Relaxed surfaces of MoCuCsS4 (I-4)

Miller indices refer to the conventional cell with roughly a = 8.2 Å, c = 5.4 Å. A slab's termination, or an adsorbate's site, needn't be the most stable one. Unless it was free, the lattice is the bulk crystal's, which may come from another functional.

A (100) slab (4 Cs, 4 Cu, 4 Mo and 16 S atoms), relaxed in r2SCAN:
28
Lattice="5.4058 0 0 0 8.3929 0 0 0 32.133" pbc="T T F"
S 4.112 7.532 8.17
S 1.283 1.583 8.882
Mo 0.001 8.386 9.726
Cu 2.704 8.391 9.75
Cs 4.059 4.198 9.895
S 1.285 6.792 10.583
S 4.134 0.849 11.33
S 1.42 3.342 12.407
S 3.985 5.787 13.134
Cs 1.347 8.39 13.918
Mo 2.702 4.201 13.991
Cu 5.405 4.202 13.991
S 3.984 2.619 14.848
S 1.421 5.06 15.571
S 4.123 7.529 16.562
S 1.281 1.577 17.285
Mo 0 8.388 18.142
Cu 2.702 8.387 18.142
Cs 4.05 4.199 18.215
S 1.282 6.803 18.999
S 4.123 0.854 19.726
S 1.431 3.348 20.803
S 3.988 5.797 21.55
Cs 1.356 8.392 22.238
Cu 0.001 4.198 22.383
Mo 2.704 4.203 22.407
S 3.986 2.613 23.251
S 1.409 5.057 23.963

A (130) slab (8 Cs, 8 Cu, 8 Mo and 32 S atoms), relaxed in r2SCAN with the first 18 atoms held:
56
Lattice="10.8116 0 0 2.7029 13.2703 0 0 0 26.9962" pbc="T T F"
Mo 0 0 12.171
Cu 2.703 0 12.171
Mo 5.406 0 12.171
Cu 8.109 0 12.171
S 1.283 1.316 13.4
S 6.688 1.316 13.4
S 1.42 6.537 13.509
S 6.826 6.537 13.509
Cs 4.054 9.289 13.498
Cs 9.46 9.289 13.498
S 6.826 12.041 13.487
S 12.232 12.041 13.487
S 3.986 3.992 13.596
S 9.391 3.992 13.596
Mo 2.703 5.308 14.825
Cu 5.406 5.308 14.825
Mo 8.109 5.308 14.825
Cu 10.812 5.308 14.825
S 9.555 9.044 8.243
S 4.02 9.064 8.23
S 6.661 6.575 8.282
S 12.074 6.465 8.353
Cs 12.157 11.582 8.515
Mo 5.37 7.874 9.507
Cu 8.074 7.869 9.533
Cu 2.669 7.791 9.573
Mo 10.778 7.778 9.559
S 6.643 9.204 10.726
S 9.527 1.215 10.817
S 12.055 9.071 10.843
S 4.127 1.24 10.86
S 4.138 6.61 10.868
S 9.449 6.575 10.857
Cs 1.367 4.015 10.985
Cs 6.725 4.044 10.957
S 3.986 11.947 10.966
S 9.394 11.955 10.952
Cs 4.051 1.257 16.049
Cs 9.444 1.302 16.001
S 3.986 6.631 16.03
S 9.395 6.624 16.044
S 6.831 4.069 16.136
S 4.142 11.974 16.131
S 9.448 11.998 16.134
S 1.418 4.093 16.179
S 12.059 9.509 16.152
S 6.641 9.373 16.273
Cu 2.67 10.794 17.422
Mo 10.78 10.801 17.435
Mo 5.371 10.707 17.492
Cu 8.075 10.707 17.464
Cs 12.159 6.999 18.48
S 12.073 12.119 18.638
S 6.665 12.002 18.717
S 4.019 9.52 18.769
S 9.559 9.535 18.753

A (110) slab (6 Cs, 6 Cu, 6 Mo and 24 S atoms), relaxed in r2SCAN with the first 20 atoms held:
42
Lattice="6.5212 0 0 2.04 9.8392 0 0 0 34.1839" pbc="T T F"
S 5.525 0.956 12.884
S 3.284 5.875 12.884
Cs 2.14 2.46 14.125
Cs 6.421 7.379 14.125
S 5.334 3.839 15.366
S 3.093 8.758 15.366
S 4.361 0.577 16.581
S 2.121 5.497 16.581
Cu 0 0 17.092
Mo 5.401 2.46 17.092
Cu 4.281 4.92 17.092
Mo 3.16 7.379 17.092
S 0.983 2.008 17.603
S 5.263 6.928 17.603
S 4.405 3.415 18.818
S 2.164 8.335 18.818
Cs 3.261 0 20.059
Cs 1.02 4.92 20.059
S 6.454 1.379 21.3
S 4.214 6.299 21.3
Cs 3.299 0.021 8.618
S 6.509 1.368 9.44
S 4.245 6.355 9.443
S 3.281 3.044 10.616
S 7.545 7.963 10.67
Mo 4.299 4.938 11.14
Cu 5.434 2.474 11.16
Cu 3.176 7.385 11.183
Mo 2.061 9.837 11.187
S 6.389 4.492 11.673
S 4.146 9.379 11.772
S 7.548 7.959 22.422
S 3.201 3.039 22.507
Cu 5.346 2.431 23.022
Mo 4.238 4.906 23.028
Cu 3.173 7.386 23.007
Mo 2.05 9.837 23.014
S 6.331 4.436 23.543
S 4.15 9.385 23.535
S 5.489 0.9 24.731
S 3.245 5.901 24.759
Cs 6.392 7.368 25.558

A (310) slab (4 Cs, 4 Cu, 4 Mo and 16 S atoms), relaxed in r2SCAN with the first 11 atoms held:
28
Lattice="5.4058 0 0 2.7029 13.2703 0 0 0 27.8873" pbc="T T F"
S 6.688 9.735 12.301
Cu 2.703 7.962 12.617
Mo 5.406 7.962 12.617
S 1.283 6.19 12.932
S 1.42 2.339 13.498
Cs 4.054 11.943 13.944
S 4.123 8.278 14.389
S 3.986 4.427 14.955
Mo 2.703 2.654 15.271
Cu 5.406 2.654 15.271
S 3.986 0.882 15.586
S 6.872 13.236 8.41
S 1.334 2.006 9.904
Mo 0.056 0.196 10.147
Cu 2.757 0.208 10.175
S 4.051 11.701 10.369
S 4.123 7.666 10.863
Cs 4.026 4.003 11.223
S 4.19 0.432 11.973
Cs 1.393 6.708 16.333
S 6.86 10.261 16.321
S 1.423 2.977 17.082
S 4.021 12.306 17.779
Mo 2.732 10.522 18.1
Cu 5.436 10.525 18.088
S 4.012 8.746 18.375
Cs 4.044 1.062 18.921
S 6.85 10.842 19.866
